Relaxed structures from a DFT study of the reaction SiHCl* → Si* + HCl(g) (elimination from an adsorbed fragment; the group's Cl leaves with one of its own H atoms) bridging the two atoms of one dimer (Ge and Ge) on otherwise H-covered Si(001)-2×1, with its top layer of Ge

They can include metastable forms and reference structures, such as a clean host or a free molecule. Learned potentials proposed many of the starting structures, and made any amorphous part.

A slab (ClGe16H47Si97), relaxed in r2SCAN+rVV10 with the first 64 atoms held:
161
Lattice="15.3748 0 0 0 15.3748 0 0 0 25" pbc="T T F"
H 1.922 0.789 6
H 5.766 0.789 6
H 9.609 0.789 6
H 13.453 0.789 6
H 1.922 3.055 6
H 5.766 3.055 6
H 9.609 3.055 6
H 13.453 3.055 6
H 1.922 4.633 6
H 5.766 4.633 6
H 9.609 4.633 6
H 13.453 4.633 6
H 1.922 6.899 6
H 5.766 6.899 6
H 9.609 6.899 6
H 13.453 6.899 6
H 1.922 8.476 6
H 5.766 8.476 6
H 9.609 8.476 6
H 13.453 8.476 6
H 1.922 10.742 6
H 5.766 10.742 6
H 9.609 10.742 6
H 13.453 10.742 6
H 1.922 12.32 6
H 5.766 12.32 6
H 9.609 12.32 6
H 13.453 12.32 6
H 1.922 14.586 6
H 5.766 14.586 6
H 9.609 14.586 6
H 13.453 14.586 6
Si 1.922 1.922 6.968
Si 5.766 1.922 6.968
Si 9.609 1.922 6.968
Si 13.453 1.922 6.968
Si 1.922 5.766 6.968
Si 5.766 5.766 6.968
Si 9.609 5.766 6.968
Si 13.453 5.766 6.968
Si 1.922 9.609 6.968
Si 5.766 9.609 6.968
Si 9.609 9.609 6.968
Si 13.453 9.609 6.968
Si 1.922 13.453 6.968
Si 5.766 13.453 6.968
Si 9.609 13.453 6.968
Si 13.453 13.453 6.968
Si 0 1.922 8.327
Si 3.844 1.922 8.327
Si 7.687 1.922 8.327
Si 11.531 1.922 8.327
Si 0 5.766 8.327
Si 3.844 5.766 8.327
Si 7.687 5.766 8.327
Si 11.531 5.766 8.327
Si 0 9.609 8.327
Si 3.844 9.609 8.327
Si 7.687 9.609 8.327
Si 11.531 9.609 8.327
Si 0 13.453 8.327
Si 3.844 13.453 8.327
Si 7.687 13.453 8.327
Si 11.531 13.453 8.327
Si 3.873 0 9.684
Si 7.658 0 9.684
Si 11.56 0 9.684
Si 15.346 0 9.684
Si 3.871 3.843 9.683
Si 7.656 3.842 9.68
Si 11.563 3.842 9.68
Si 15.347 3.843 9.682
Si 3.875 7.688 9.688
Si 7.662 7.688 9.689
Si 11.557 7.688 9.689
Si 15.343 7.688 9.688
Si 3.872 11.531 9.684
Si 7.655 11.533 9.679
Si 11.564 11.532 9.679
Si 15.346 11.531 9.684
Si 9.609 11.537 10.949
Si 1.922 -0.001 10.967
Si 9.609 0.001 10.967
Si 1.922 3.844 10.967
Si 9.609 3.841 10.954
Si 1.922 7.687 10.968
Si 9.609 7.69 10.982
Si 1.922 11.53 10.968
Si 5.766 -0.001 11.117
Si 13.453 -0.001 11.117
Si 5.764 3.841 11.113
Si 13.454 3.841 11.113
Si 5.77 7.688 11.125
Si 13.448 7.688 11.125
Si 5.766 11.531 11.117
Si 13.452 11.531 11.117
Si 1.922 1.921 12.285
Si 9.609 1.926 12.28
Si 1.922 5.765 12.287
Si 9.609 5.756 12.286
Si 1.922 9.609 12.288
Si 9.609 9.626 12.285
Si 1.922 13.452 12.286
Si 9.609 13.451 12.278
Si 5.764 1.922 12.516
Si 13.454 1.922 12.516
Si 5.764 5.758 12.517
Si 13.455 5.758 12.517
Si 5.769 9.614 12.524
Si 13.449 9.614 12.524
Si 5.765 13.452 12.516
Si 13.453 13.452 12.516
Si 0.098 1.921 13.761
Si 3.745 1.921 13.761
Si 7.786 1.92 13.757
Si 11.432 1.92 13.757
Si 7.789 5.734 13.757
Si 11.429 5.734 13.758
Si 0.098 5.764 13.764
Si 3.746 5.764 13.764
Si 0.097 9.609 13.765
Si 3.746 9.609 13.765
Si 7.799 9.643 13.767
Si 11.42 9.643 13.767
Si 0.098 13.452 13.761
Si 3.746 13.452 13.761
Si 7.788 13.453 13.755
Si 11.431 13.453 13.755
Ge 0.677 -0.001 15.036
Ge 3.167 -0.001 15.036
Ge 8.364 -0.001 15.03
Ge 10.854 -0.001 15.03
Ge 0.677 3.842 15.038
Ge 3.167 3.842 15.039
Ge 0.676 7.687 15.04
Ge 3.168 7.686 15.04
Ge 8.218 7.685 15.011
Ge 11.002 7.686 15.012
Ge 0.677 11.531 15.039
Ge 3.167 11.531 15.04
Ge 8.365 3.828 15.052
Ge 10.853 3.828 15.052
Ge 8.365 11.553 15.063
Ge 10.853 11.552 15.063
H 0.111 -0.001 16.463
H 3.733 0 16.463
H 11.421 -0.001 16.457
H 0.11 3.841 16.465
H 3.733 3.841 16.465
H 7.791 3.828 16.476
H 11.428 3.828 16.476
H 0.11 7.685 16.467
H 3.734 7.686 16.467
H 0.11 11.533 16.466
H 3.733 11.534 16.466
H 7.779 11.562 16.479
H 11.439 11.563 16.479
H 7.797 15.373 16.457
Si 9.609 7.584 16.877
H 9.61 6.298 17.614
Cl 9.608 9.153 18.201

A slab (Ge16H46Si97), relaxed in r2SCAN+rVV10 with the first 64 atoms held:
159
Lattice="15.3748 0 0 0 15.3748 0 0 0 25" pbc="T T F"
H 1.922 0.789 6
H 5.766 0.789 6
H 9.609 0.789 6
H 13.453 0.789 6
H 1.922 3.055 6
H 5.766 3.055 6
H 9.609 3.055 6
H 13.453 3.055 6
H 1.922 4.633 6
H 5.766 4.633 6
H 9.609 4.633 6
H 13.453 4.633 6
H 1.922 6.899 6
H 5.766 6.899 6
H 9.609 6.899 6
H 13.453 6.899 6
H 1.922 8.476 6
H 5.766 8.476 6
H 9.609 8.476 6
H 13.453 8.476 6
H 1.922 10.742 6
H 5.766 10.742 6
H 9.609 10.742 6
H 13.453 10.742 6
H 1.922 12.32 6
H 5.766 12.32 6
H 9.609 12.32 6
H 13.453 12.32 6
H 1.922 14.586 6
H 5.766 14.586 6
H 9.609 14.586 6
H 13.453 14.586 6
Si 1.922 1.922 6.968
Si 5.766 1.922 6.968
Si 9.609 1.922 6.968
Si 13.453 1.922 6.968
Si 1.922 5.766 6.968
Si 5.766 5.766 6.968
Si 9.609 5.766 6.968
Si 13.453 5.766 6.968
Si 1.922 9.609 6.968
Si 5.766 9.609 6.968
Si 9.609 9.609 6.968
Si 13.453 9.609 6.968
Si 1.922 13.453 6.968
Si 5.766 13.453 6.968
Si 9.609 13.453 6.968
Si 13.453 13.453 6.968
Si 0 1.922 8.327
Si 3.844 1.922 8.327
Si 7.687 1.922 8.327
Si 11.531 1.922 8.327
Si 0 5.766 8.327
Si 3.844 5.766 8.327
Si 7.687 5.766 8.327
Si 11.531 5.766 8.327
Si 0 9.609 8.327
Si 3.844 9.609 8.327
Si 7.687 9.609 8.327
Si 11.531 9.609 8.327
Si 0 13.453 8.327
Si 3.844 13.453 8.327
Si 7.687 13.453 8.327
Si 11.531 13.453 8.327
Si 3.872 -0.001 9.683
Si 7.658 -0.001 9.683
Si 11.561 -0.001 9.683
Si 15.346 -0.001 9.683
Si 3.87 3.842 9.68
Si 7.664 3.847 9.69
Si 11.555 3.847 9.69
Si 15.348 3.842 9.68
Si 3.874 7.688 9.685
Si 7.659 7.686 9.687
Si 11.559 7.686 9.687
Si 15.345 7.688 9.685
Si 3.873 11.53 9.686
Si 7.653 11.533 9.678
Si 11.565 11.532 9.678
Si 15.345 11.53 9.685
Si 9.609 11.542 10.944
Si 9.609 0.005 10.964
Si 1.922 3.841 10.965
Si 9.609 3.868 10.992
Si 1.922 7.686 10.967
Si 9.609 7.684 10.974
Si 1.922 11.528 10.968
Si 1.922 15.373 10.966
Si 5.762 3.835 11.107
Si 13.457 3.835 11.108
Si 5.767 7.683 11.121
Si 13.452 7.683 11.121
Si 5.767 11.527 11.121
Si 13.451 11.527 11.12
Si 5.765 15.371 11.116
Si 13.454 15.371 11.115
Si 1.922 1.919 12.285
Si 9.609 1.926 12.281
Si 1.922 5.762 12.283
Si 9.609 5.796 12.342
Si 1.922 9.607 12.288
Si 9.609 9.621 12.262
Si 1.922 13.451 12.286
Si 9.609 13.454 12.279
Si 5.764 1.918 12.512
Si 13.454 1.918 12.512
Si 5.755 5.75 12.506
Si 13.464 5.751 12.506
Si 5.771 9.604 12.524
Si 13.448 9.604 12.524
Si 5.765 13.451 12.517
Si 13.454 13.451 12.517
Si 0.098 1.919 13.759
Si 3.746 1.919 13.759
Si 7.785 1.928 13.752
Si 11.434 1.927 13.753
Si 0.1 5.76 13.758
Si 3.743 5.76 13.758
Si 7.748 5.774 13.784
Si 11.47 5.774 13.784
Si 0.097 9.606 13.765
Si 3.747 9.606 13.765
Si 7.812 9.628 13.753
Si 11.407 9.629 13.753
Si 0.099 13.45 13.761
Si 3.745 13.45 13.762
Si 7.786 13.458 13.756
Si 11.432 13.457 13.756
Ge 8.364 0.007 15.03
Ge 10.854 0.007 15.03
Ge 0.677 3.84 15.036
Ge 3.167 3.839 15.036
Ge 8.363 3.843 15.047
Ge 10.856 3.843 15.047
Ge 0.676 7.682 15.036
Ge 3.168 7.681 15.036
Ge 0.677 11.529 15.038
Ge 3.167 11.529 15.039
Ge 8.366 11.543 15.045
Ge 10.853 11.543 15.045
Ge 0.677 15.373 15.036
Ge 3.167 15.373 15.036
Ge 8.175 7.713 15.117
Ge 11.044 7.713 15.118
H 3.733 -0.001 16.463
H 7.798 0.002 16.457
H 11.42 0.003 16.457
H 0.11 3.841 16.462
H 3.735 3.841 16.462
H 7.8 3.79 16.474
H 11.419 3.791 16.474
H 0.11 7.679 16.463
H 3.734 7.679 16.463
H 0.111 11.53 16.466
H 3.733 11.531 16.466
H 7.788 11.529 16.466
H 11.431 11.529 16.466
H 0.111 15.373 16.463
Si 9.609 6.682 16.646
